Relaxed structures from a DFT study of these cases:
- an O vacancy with added 2 H near the interface of amorphous HfO2 on amorphous InGa3Zn2O8
- an O vacancy near the interface of amorphous HfO2 on amorphous InGa3Zn2O8

They can include metastable forms and reference structures, such as a clean host or a free molecule. Learned potentials proposed many of the starting structures, and made any amorphous part.

A periodic cell (Ga30H2Hf40In10O159Zn20, charge +2), relaxed in r2SCAN:
261
Lattice="11 0 0 0 11 0 0 0 25.96" pbc="T T T"
O 6.319 8.398 -0.003
Ga 0.905 4.829 0.198
O 0.689 1.322 0.365
Ga 1.842 9.348 0.538
O 4.548 5.726 0.73
O 4.296 10.978 0.653
O 0.563 8.046 0.832
O 10.31 5.809 0.931
O 3.472 8.446 0.911
Zn 4.81 1.868 1.001
In 9.795 2.432 1.102
O 7.74 9.954 1.305
Zn 7.333 0.84 1.719
O 1.866 5.499 1.679
O 7.208 5.849 1.703
Zn 7.114 7.961 1.777
In 9.827 9.792 1.82
O 1.074 10.355 1.918
Ga 1.445 1.278 2.124
O 6.256 2.597 2.141
Zn 5.753 4.557 2.089
Ga 4.52 9.758 2.091
O 3.194 2.017 2.183
Ga 0.535 6.758 2.274
O 9.06 7.759 2.326
O 0.627 3.024 2.369
O 9.377 0.842 2.457
O 8.916 3.708 2.539
Ga 8.918 5.593 2.531
In 3.491 6.752 2.466
Zn 2.672 3.829 2.707
O 5.257 8.06 2.846
O 5.794 0.029 2.965
O 1.727 7.837 3.179
O 4.281 4.89 3.381
O 3.362 10.148 3.477
Zn 7.589 2.84 3.628
O 10.609 5.777 3.552
Zn 4.093 0.993 3.698
Ga 1.514 9.648 3.713
Ga 0.198 4.051 3.883
O 1.175 0.727 4.035
O 10.341 9.613 3.971
O 8.191 6.034 4.288
In 10.089 0.775 4.49
In 9.091 7.928 4.486
Ga 6.752 10.612 4.459
O 1.93 4.285 4.553
Ga 5.473 7.848 4.697
O 7.122 8.852 4.693
O 8.013 0.96 4.893
O 3.495 6.897 4.866
O 10.247 2.945 5.005
O 6.63 3.528 5.105
Ga 3.499 5.048 5.167
O 3.695 1.904 5.283
Ga 7.235 5.166 5.543
O 1.664 9.377 5.605
O 5.882 6.386 5.7
O 5.862 0.216 5.96
In 1.924 1.085 5.979
Zn 5.066 2.872 6.149
Ga 2.785 8.043 6.094
O 4.598 8.677 6.344
O 10.783 0.26 6.537
O 9.756 7.874 6.459
Ga 7.432 1.123 6.709
Zn 0.047 9.272 6.704
Ga 10.502 3.35 6.779
O 4.071 4.488 6.859
Ga 4.736 10.368 7.107
O 1.119 2.573 7.193
O 10.527 5.098 7.292
O 7.913 5.215 7.289
Zn 5.698 7.21 7.387
O 3.04 -0.001 7.482
O 9.092 2.301 7.511
O 6.316 2.321 7.564
Ga 9.124 6.615 7.64
O 2.065 7.421 7.676
O 8.239 10.729 7.716
Ga 9.848 0.594 8.134
Zn 0.979 5.834 8.155
O 7.375 7.644 8.273
In 7.737 3.594 8.638
O 0.417 9.79 8.686
O 5.723 10.396 8.651
Zn 2.045 2.562 8.795
Ga 4.237 4.653 8.771
Ga 7.393 9.428 8.848
O 4.594 6.638 8.87
Ga 2.174 10.353 9.001
Zn 5.483 1.435 9.162
O 3.911 2.829 9.221
O 10.176 6.911 9.221
Ga 2.906 7.354 9.385
O 2.402 5.44 9.518
O 6.01 4.595 9.662
O 3.397 9.148 9.699
O 9.776 0.911 9.947
O 2.024 0.822 10.048
O 7.147 2.05 10.044
Ga 10.64 8.767 10.039
O 8.852 9.293 10.092
O 0.891 3.175 10.221
In 6.311 6.632 10.229
O 8.722 4.177 10.485
O 1.327 7.754 10.601
O 6.346 8.813 10.561
Ga 9.534 5.814 10.655
H 0.935 6.867 10.841
Ga 4.796 9.85 10.789
O 4.963 0.677 10.918
Zn 0.372 1.43 10.895
Ga 8.263 1.009 11.017
Ga 1.611 4.519 11.159
O 8.143 6.832 11.249
In 3.421 1.94 11.29
Zn 6.828 3.535 11.347
O 0.16 5.657 11.537
O 3.321 4.008 11.706
Ga 7.922 8.726 11.677
O 10.976 9.511 11.837
O 4.98 6.673 11.877
O 7.889 10.629 12.195
O 4.414 9.47 12.546
O 10.603 1.458 12.648
O 7.828 2.061 12.628
Ga 4.474 5.102 12.584
In 9.454 3.438 12.813
Ga 0.959 8.231 12.761
O 5.932 4.015 12.925
O 2.554 1.059 12.964
O 2.062 6.632 13.024
Zn 9.936 10.643 12.992
O 1.073 3.751 13.13
Zn 5.569 8.047 13.197
O 7.467 8.294 13.411
O 10.448 7.373 13.503
Zn 3.237 10.359 13.694
Hf 0.379 5.559 13.784
Hf 7.132 0.665 14.029
Hf 1.192 1.962 14.102
O 1.906 8.816 14.288
O 4.23 5.284 14.46
Zn 8.8 7.415 14.496
O 8.822 10.751 14.636
O 5.432 1.894 14.811
Hf 3.116 7.03 14.809
Hf 5.652 3.941 15.019
O 4.909 7.932 15.029
O 10.363 2.499 15.129
O 0.524 0.177 15.179
O 6.062 10.464 15.265
O 1.672 5.652 15.356
O 7.33 4.889 15.505
O 10.13 5.662 15.502
O 2.344 2.631 15.572
O 3.128 10.655 15.611
O 7.903 1.957 15.664
Hf 9.158 3.99 15.93
Hf 9.781 0.796 16.063
O 7.949 7.672 16.216
Hf 4.673 0.648 16.32
Hf 1.354 9.592 16.275
Hf 6.208 8.745 16.437
H 7.291 1.801 16.459
O 2.578 7.713 16.668
O 10.912 7.981 16.68
O 5.41 3.994 17.043
O 0.101 3.944 17.136
Hf 0.732 6.146 17.076
Hf 1.987 3.079 17.413
O 10.366 10.313 17.404
O 6.214 1.278 17.584
O 5.475 7.237 17.637
O 4.951 9.884 17.713
O 8.486 4.27 17.75
Hf 6.851 5.64 17.769
Hf 9.17 8.415 17.784
O 7.59 9.716 17.824
O 3.646 1.833 17.861
O 9.54 1.782 17.861
O 2.296 4.994 18.027
O 2.238 9.994 17.981
O 1.125 1.607 18.504
Hf 3.631 8.151 18.46
O 8.254 6.815 18.723
Hf 5.4 2.857 18.812
O 10.777 5.741 18.896
Hf 10.12 3.595 18.959
O 1.667 7.572 19.08
Hf 10.255 0.377 19.195
Hf 6.599 0.005 19.252
Hf 2.813 0.434 19.358
O 6.146 4.797 19.401
O 10.15 8.448 19.562
O 3.847 6.503 19.707
O 7.051 2.123 19.819
O 4.79 0.94 19.937
Hf 1.818 5.676 19.964
O 3.46 9.465 20.096
O 8.516 10.803 20.09
O 0.885 3.823 20.19
O 0.894 10.765 20.238
O 8.948 4.485 20.314
O 10.024 2.021 20.42
O 4.29 3.439 20.426
Hf 9.485 6.47 20.482
Hf 0.949 8.768 20.619
O 6.262 9.776 20.898
O 2.492 1.587 21.093
Hf 4.772 5.347 21.188
O 0.421 6.749 21.307
O 8.129 7.69 21.347
Hf 7.643 3.286 21.351
Hf 0.679 2.243 21.523
O 2.697 5.564 21.769
Hf 8.195 9.638 21.818
Hf 4.487 9.055 21.883
Hf 4.294 2.031 22.039
O 6.669 4.926 21.98
O 5.355 7.185 22.016
O 10.355 9.446 21.965
O 2.365 8.411 22.118
O 6.292 2.142 22.524
O 9.15 5.703 22.51
O 4.337 10.976 22.521
O 8.779 2.773 22.925
O 4.301 3.979 22.909
Hf 7.273 6.699 22.982
O 0.555 3.467 23.078
Hf 1.695 6.753 23.114
O 0.513 0.924 23.205
O 7.188 8.754 23.448
O 8.755 10.745 23.498
Hf 9.74 4.333 23.845
Hf 10.755 10.148 23.79
O 3.23 1.712 24
O 0.407 8.195 23.984
O 4.307 8.918 24.02
Hf 7.155 2.204 24.442
O 3.152 6.351 24.418
O 0.348 5.77 24.499
O 5.835 5.965 24.47
Hf 3.978 10.854 24.561
O 6.126 0.31 24.71
Hf 1.332 2.172 24.665
Hf 4.198 4.479 24.812
O 8.469 6.709 24.764
O 1.946 10.291 24.931
O 8.08 3.968 25.006
Hf 7.551 9.948 25.145
O 5.474 2.995 25.414
Hf 10.239 7.341 25.402
Hf 4.673 7.454 25.381
O 10.726 3.47 25.505
O 2.376 3.816 25.468
O 9.673 9.421 25.515
Zn 7.269 5.503 25.806
O 8.27 1.299 25.889

A periodic cell (Ga30H2Hf40In10O159Zn20, charge +2), relaxed in r2SCAN:
261
Lattice="11 0 0 0 11 0 0 0 25.96" pbc="T T T"
Ga 0.894 4.807 0.217
O 0.691 1.324 0.372
Ga 1.837 9.348 0.548
O 4.538 5.72 0.727
O 4.293 10.984 0.651
O 0.549 8.051 0.832
O 10.308 5.8 0.935
O 3.473 8.451 0.907
Zn 4.801 1.871 1.015
In 9.776 2.437 1.101
O 7.734 9.953 1.3
Zn 7.323 0.84 1.719
O 1.867 5.511 1.677
O 7.2 5.861 1.704
Zn 7.112 7.968 1.78
In 9.829 9.792 1.813
O 1.077 10.363 1.921
Ga 1.444 1.295 2.134
O 6.25 2.618 2.131
Zn 5.746 4.573 2.113
Ga 4.526 9.778 2.097
O 3.196 2.035 2.202
Ga 0.533 6.768 2.275
O 9.063 7.768 2.32
O 9.377 0.842 2.442
O 0.628 3.05 2.353
O 8.902 3.716 2.536
Ga 8.912 5.602 2.534
In 3.487 6.784 2.468
Zn 2.689 3.852 2.723
O 5.26 8.084 2.852
O 5.79 0.055 2.977
O 1.723 7.852 3.174
O 4.274 4.952 3.396
O 3.364 10.159 3.478
Zn 7.575 2.843 3.629
O 10.605 5.792 3.551
Zn 4.066 1.003 3.733
Ga 1.515 9.662 3.721
Ga 0.213 4.074 3.873
O 1.184 0.752 4.038
O 10.348 9.628 3.963
O 8.185 6.069 4.275
In 10.095 0.797 4.475
In 9.097 7.953 4.489
Ga 6.756 10.649 4.473
O 1.938 4.323 4.554
Ga 5.471 7.893 4.713
O 7.13 8.889 4.693
O 8.008 1.025 4.857
O 3.49 6.98 4.902
O 10.265 2.971 4.992
O 6.582 3.575 5.069
Ga 3.48 5.134 5.18
O 3.669 1.9 5.328
Ga 7.219 5.198 5.52
O 1.689 9.427 5.617
O 5.881 6.425 5.706
O 5.89 0.253 5.986
In 1.913 1.05 6.032
Zn 5.016 2.947 6.147
Ga 2.818 8.117 6.17
O 4.639 8.729 6.382
O 10.795 0.27 6.5
O 9.788 7.892 6.457
Ga 7.45 1.217 6.689
Zn 0.08 9.283 6.733
Ga 10.504 3.404 6.758
O 4.054 4.584 6.866
O 7.968 5.223 7.232
Ga 4.787 10.417 7.159
O 1.053 2.538 7.257
O 10.601 5.136 7.299
Zn 5.686 7.223 7.408
O 9.076 2.344 7.459
O 6.299 2.4 7.528
O 3.084 10.995 7.529
Ga 9.162 6.622 7.631
O 8.266 10.792 7.642
O 2.104 7.531 7.765
Ga 9.881 0.64 8.089
O 7.406 7.639 8.217
Zn 0.965 5.963 8.274
In 7.736 3.66 8.608
Ga 7.481 9.436 8.731
O 0.471 9.817 8.666
O 5.802 10.433 8.705
Zn 1.994 2.696 8.824
Ga 4.217 4.77 8.796
O 4.593 6.731 8.928
Zn 5.415 1.649 9.139
Ga 2.217 10.375 9.07
O 3.874 2.963 9.174
O 10.244 6.867 9.225
Ga 2.9 7.48 9.522
O 2.427 5.556 9.603
O 6.017 4.664 9.681
O 9.819 1.038 9.881
O 3.512 9.268 9.855
O 8.95 9.268 9.879
O 1.946 0.885 9.994
O 7.141 2.123 9.981
Ga 10.744 8.717 10.004
In 6.328 6.677 10.256
O 8.742 4.183 10.433
O 6.426 8.796 10.543
O 1.3 3.235 10.564
Ga 9.592 5.784 10.678
O 1.401 7.929 10.661
Ga 5.049 10.049 10.654
O 4.862 0.862 10.835
Ga 8.293 1.102 10.917
Zn 0.353 1.576 10.9
O 8.202 6.837 11.24
In 3.252 2.079 11.268
Zn 6.909 3.574 11.343
Ga 1.803 4.85 11.33
Ga 8.126 8.735 11.512
O 0.063 5.543 11.719
O 3.5 4.101 11.79
O 10.663 9.282 11.881
O 7.905 10.614 11.904
O 5.056 6.766 11.998
Ga 1.038 8.067 12.53
O 10.558 1.418 12.641
O 7.693 1.946 12.591
Ga 4.673 5.128 12.678
O 5.171 10.045 12.716
O 2.523 0.959 12.907
O 2.147 6.306 12.921
In 9.356 3.265 13.027
O 6.211 4.151 13.015
Zn 9.859 10.632 12.96
Zn 5.763 8.144 13.187
O 1.08 3.625 13.341
O 7.657 8.514 13.319
Zn 3.386 10.317 13.536
Hf 6.751 0.269 13.595
O 10.733 7.399 13.731
Hf 0.357 5.444 13.854
O 2.208 8.695 13.931
Hf 1.185 1.818 14.12
Zn 9.055 7.825 14.435
O 8.575 10.899 14.486
O 4.362 5.131 14.555
O 5.312 1.752 14.671
Hf 3.202 6.879 14.705
O 4.988 7.849 14.939
Hf 5.799 3.702 15.012
O 0.352 10.972 15.148
O 10.346 2.369 15.168
H 7.473 5.949 15.156
O 6.073 10.415 15.343
O 1.718 5.624 15.381
O 3.126 10.59 15.477
O 2.319 2.437 15.622
O 7.339 5.116 15.627
O 10.163 5.624 15.58
O 7.706 2.422 15.671
Hf 9.601 0.703 15.981
Hf 9.265 3.908 16.053
O 8.022 7.818 16.072
Hf 1.476 9.496 16.118
Hf 4.651 0.576 16.297
H 7.254 2.079 16.484
Hf 6.178 8.694 16.452
O 2.646 7.699 16.551
O 10.947 8.008 16.691
O 5.533 3.87 17.034
Hf 0.746 6.16 17.075
O 0.095 3.897 17.154
Hf 1.963 3.02 17.417
O 10.021 10.303 17.421
O 6.154 1.171 17.604
O 5.454 7.143 17.613
O 4.805 9.778 17.649
O 9.501 1.816 17.774
O 8.46 4.253 17.804
Hf 9.139 8.394 17.781
O 3.61 1.776 17.875
Hf 6.803 5.567 17.886
O 7.434 9.549 17.948
O 2.099 10.017 17.878
O 2.296 4.939 18.028
Hf 3.61 8.073 18.422
O 1.066 1.593 18.53
O 8.217 6.778 18.699
Hf 5.354 2.761 18.833
O 10.765 5.696 18.89
Hf 10.103 3.587 18.995
O 1.649 7.504 18.994
Hf 10.217 0.401 19.13
Hf 2.756 0.381 19.342
Hf 6.578 10.948 19.29
O 6.103 4.7 19.48
O 10.142 8.369 19.55
O 3.836 6.465 19.714
O 7.011 2.065 19.822
O 4.74 0.878 19.946
Hf 1.808 5.625 19.957
O 3.369 9.412 20.043
O 8.505 10.774 20.083
O 0.863 3.792 20.215
O 0.827 10.718 20.193
O 8.918 4.473 20.337
O 9.966 2.009 20.412
O 4.229 3.389 20.434
Hf 9.477 6.455 20.484
Hf 0.935 8.728 20.573
O 6.23 9.74 20.926
O 2.439 1.526 21.082
Hf 4.744 5.3 21.227
Hf 7.601 3.257 21.345
O 0.422 6.72 21.282
O 8.094 7.659 21.323
Hf 0.632 2.196 21.526
O 2.673 5.531 21.771
Hf 8.192 9.605 21.814
Hf 4.433 9.014 21.874
Hf 4.246 1.991 22.038
O 6.651 4.897 22.012
O 5.327 7.157 22.018
O 10.347 9.392 21.953
O 2.339 8.383 22.098
O 6.25 2.115 22.514
O 9.155 5.71 22.512
O 4.283 10.936 22.508
O 8.742 2.767 22.92
O 4.275 3.954 22.917
Hf 7.266 6.678 22.986
O 0.522 3.434 23.072
Hf 1.675 6.725 23.114
O 0.495 0.894 23.206
O 7.212 8.721 23.456
O 8.753 10.723 23.48
Hf 9.717 4.323 23.848
Hf 10.745 10.112 23.776
O 3.208 1.686 23.99
O 0.402 8.167 23.985
O 4.298 8.894 24.004
Hf 7.128 2.189 24.434
O 3.142 6.34 24.41
O 0.338 5.746 24.502
O 5.827 5.952 24.472
Hf 3.965 10.831 24.557
O 6.11 0.287 24.683
Hf 1.314 2.157 24.664
Hf 4.183 4.47 24.822
O 8.469 6.663 24.767
O 1.938 10.272 24.93
O 8.064 3.944 25.013
Hf 7.546 9.942 25.142
O 5.453 2.977 25.405
Hf 10.23 7.32 25.406
Hf 4.668 7.442 25.382
O 10.709 3.458 25.501
O 2.361 3.799 25.469
O 9.663 9.402 25.503
Zn 7.254 5.479 25.815
O 8.247 1.281 25.876
O 6.312 8.394 25.951

A periodic cell (Ga30H2Hf40In10O159Zn20, charge +4), relaxed in HSE06:
261
Lattice="11 0 0 0 11 0 0 0 25.96" pbc="T T T"
Ga 0.921 4.783 0.257
O 0.698 1.291 0.365
Ga 1.885 9.283 0.57
O 4.59 5.688 0.716
O 0.719 7.886 0.744
O 4.359 10.968 0.659
O 3.559 8.431 0.901
Zn 4.812 1.868 1.035
O 10.316 5.77 0.961
In 9.757 2.434 1.088
O 7.724 9.937 1.319
Zn 7.314 0.834 1.714
O 1.898 5.478 1.718
O 7.268 5.859 1.683
Zn 7.162 7.948 1.79
In 9.815 9.844 1.834
O 1.048 10.31 1.905
Ga 1.438 1.292 2.113
Zn 5.787 4.589 2.13
Ga 4.562 9.776 2.11
O 3.196 2.021 2.206
O 6.261 2.624 2.151
Ga 0.554 6.751 2.285
O 9.163 7.803 2.294
O 0.629 3.037 2.352
O 9.363 0.865 2.451
Ga 8.956 5.562 2.542
In 3.5 6.795 2.454
O 8.912 3.691 2.556
Zn 2.727 3.844 2.735
O 5.279 8.084 2.857
O 5.795 0.069 3.01
O 1.734 7.861 3.159
O 4.295 4.992 3.4
O 3.361 10.153 3.454
O 10.632 5.767 3.56
Zn 4.042 0.991 3.736
Zn 7.572 2.845 3.653
Ga 1.518 9.674 3.704
Ga 0.26 4.064 3.874
O 1.19 0.763 4.026
O 10.32 9.684 3.992
O 8.197 6.113 4.25
In 9.076 8.004 4.442
In 10.103 0.841 4.466
Ga 6.781 10.699 4.494
O 1.982 4.283 4.579
Ga 5.479 7.944 4.707
O 7.134 8.933 4.683
O 8.037 1.054 4.912
O 3.481 6.999 4.92
O 10.325 2.978 5.019
O 6.589 3.634 5.077
Ga 3.495 5.164 5.176
O 3.696 1.874 5.358
Ga 7.204 5.269 5.492
O 1.653 9.447 5.59
O 5.89 6.503 5.723
O 5.947 0.284 6.026
In 1.881 1.176 6.017
Zn 5.039 2.966 6.135
Ga 2.812 8.179 6.128
O 9.739 7.97 6.414
O 4.62 8.798 6.359
O 10.783 0.365 6.517
Zn 0.009 9.396 6.633
Ga 7.487 1.235 6.75
Ga 10.488 3.442 6.777
O 4.085 4.611 6.869
Ga 4.778 10.482 7.142
O 10.662 5.224 7.162
O 7.959 5.309 7.206
O 1.021 2.583 7.346
Zn 5.671 7.328 7.409
O 3.055 0.04 7.486
O 9.074 2.397 7.501
Ga 9.275 6.573 7.479
O 6.3 2.427 7.558
O 2.098 7.648 7.752
O 8.298 10.88 7.818
Ga 9.933 0.748 8.164
Zn 1.004 6.051 8.154
O 7.277 7.77 8.366
In 7.647 3.725 8.59
O 0.412 9.992 8.686
O 5.728 10.532 8.719
Ga 4.247 4.794 8.784
Ga 7.399 9.556 8.849
Zn 1.94 2.702 8.932
O 4.558 6.739 8.94
Ga 2.24 10.425 9.005
O 10.215 7.053 9.1
Zn 5.407 1.644 9.176
O 3.835 3.031 9.222
Ga 2.865 7.544 9.486
O 2.357 5.646 9.563
O 9.188 4.362 9.825
O 6.074 4.726 9.776
Ga 10.673 8.806 9.917
O 3.44 9.306 9.922
O 1.983 0.902 10.034
O 9.929 1.228 10.013
O 7.113 2.177 10.049
O 8.902 9.425 10.103
In 6.299 6.799 10.231
Ga 9.525 6.009 10.494
O 1.248 7.946 10.587
O 6.364 8.969 10.635
O 1.264 3.33 10.676
O 4.795 0.946 10.886
Ga 4.92 10.135 10.857
Ga 8.322 1.267 11.04
Zn 0.515 0.466 11.139
O 8.164 6.928 11.234
In 3.226 2.167 11.34
In 10.302 3.191 11.26
Ga 1.846 5.051 11.289
Zn 6.788 3.524 11.501
Ga 7.969 8.869 11.629
O 10.829 5.327 11.655
O 3.445 4.194 11.767
O 10.942 9.722 11.837
O 5.122 6.737 12.029
O 8.501 2.783 12.193
O 7.892 10.935 12.21
Ga 1.036 8.238 12.442
O 10.788 1.424 12.672
Ga 4.673 5.131 12.702
O 1.948 6.391 12.734
O 5.01 10.046 12.791
O 2.507 1.088 12.999
O 5.846 3.788 13.154
Zn 5.604 8.211 13.235
Zn 9.841 10.659 13.166
O 7.525 8.523 13.362
O 1.156 3.833 13.501
O 10.535 7.601 13.46
Hf 0.067 5.706 13.695
Zn 3.333 10.433 13.687
O 2.209 8.733 13.802
H 2.007 4.117 13.877
Hf 6.875 0.309 14.083
Hf 1.108 1.815 14.225
O 9.197 5.332 14.29
O 3.88 5.151 14.431
Zn 8.698 7.398 14.37
Hf 3.015 7.038 14.676
O 8.703 10.535 14.723
O 5.178 1.517 14.85
O 4.875 7.75 14.98
O 7.798 1.824 15.158
O 10.281 2.616 15.242
Hf 4.926 3.532 15.17
O 0.36 0.187 15.259
Hf 8.45 3.767 15.295
O 1.294 5.967 15.265
O 6.032 10.21 15.444
O 2.485 2.653 15.505
O 2.93 10.538 15.625
O 6.59 4.5 15.785
Hf 9.524 0.856 16.028
H 0.004 3.568 16.213
O 7.941 7.473 16.212
Hf 1.226 9.617 16.41
Hf 4.578 0.324 16.486
Hf 6.158 8.483 16.512
O 2.581 7.695 16.628
O 10.876 7.929 16.695
O 0.453 4.041 16.967
O 4.446 3.418 17.098
O 8.803 4.371 17.12
Hf 0.988 6.274 17.248
Hf 2.32 3.039 17.431
O 10.158 10.312 17.387
Hf 7.09 5.548 17.646
O 4.723 9.529 17.628
O 6.061 0.994 17.733
O 5.471 6.966 17.659
O 9.391 1.778 17.841
Hf 9.144 8.386 17.802
O 7.425 9.486 17.933
O 3.46 1.363 17.985
O 2.402 4.979 18.124
O 1.897 10.023 18.123
O 0.934 1.849 18.486
Hf 3.694 7.897 18.51
Hf 10.25 3.528 18.743
O 8.312 6.741 18.715
O 10.844 5.66 18.834
Hf 5.361 2.618 18.86
O 6.338 4.361 18.903
O 1.712 7.427 19.033
Hf 10.286 0.427 19.153
Hf 6.682 10.919 19.408
O 10.203 8.339 19.52
Hf 2.803 0.279 19.57
O 7.08 1.932 19.893
O 8.893 4.366 19.948
O 3.885 6.374 19.863
O 4.785 0.847 20.099
Hf 1.814 5.565 20.073
O 3.491 9.331 20.06
O 8.619 10.668 20.089
O 0.806 3.821 20.257
O 0.844 10.786 20.337
O 9.959 2.027 20.408
Hf 9.516 6.301 20.406
O 4.385 3.42 20.463
Hf 0.902 8.711 20.619
O 6.325 9.697 21.024
O 2.477 1.637 21.104
Hf 7.787 3.209 21.293
O 0.435 6.702 21.291
O 8.234 7.57 21.336
Hf 4.692 5.261 21.411
Hf 0.619 2.199 21.55
O 6.677 4.858 21.776
O 2.633 5.445 21.888
Hf 4.488 8.972 21.926
Hf 8.295 9.513 21.862
O 10.426 9.354 21.99
Hf 4.324 1.961 22.077
O 5.393 7.121 22.087
O 2.373 8.339 22.096
O 9.128 5.385 22.281
O 6.316 2.136 22.505
O 4.251 10.897 22.518
Hf 7.334 6.566 22.906
O 8.77 2.724 22.977
O 4.308 3.915 22.982
O 0.523 3.407 23.112
O 0.544 0.868 23.226
Hf 1.704 6.717 23.184
O 7.399 8.582 23.503
O 8.827 10.66 23.511
Hf 10.812 10.094 23.829
Hf 9.708 4.33 23.915
O 3.243 1.654 24.03
O 0.398 8.133 24.001
O 4.372 8.871 24.026
Hf 7.163 2.131 24.422
O 3.218 6.327 24.419
O 0.387 5.72 24.535
O 5.913 5.883 24.452
O 6.144 0.222 24.633
O 8.671 6.328 24.582
Hf 3.985 10.807 24.583
Hf 1.337 2.159 24.671
Hf 4.217 4.429 24.898
O 1.974 10.208 24.953
O 8.111 3.816 25.117
Hf 7.594 9.918 25.159
O 5.48 2.927 25.414
Hf 10.257 7.29 25.439
Hf 4.764 7.402 25.372
O 10.744 3.441 25.532
O 2.393 3.779 25.512
O 9.708 9.345 25.563
Zn 7.316 5.417 25.801
O 8.261 1.183 25.873
O 6.439 8.301 25.925
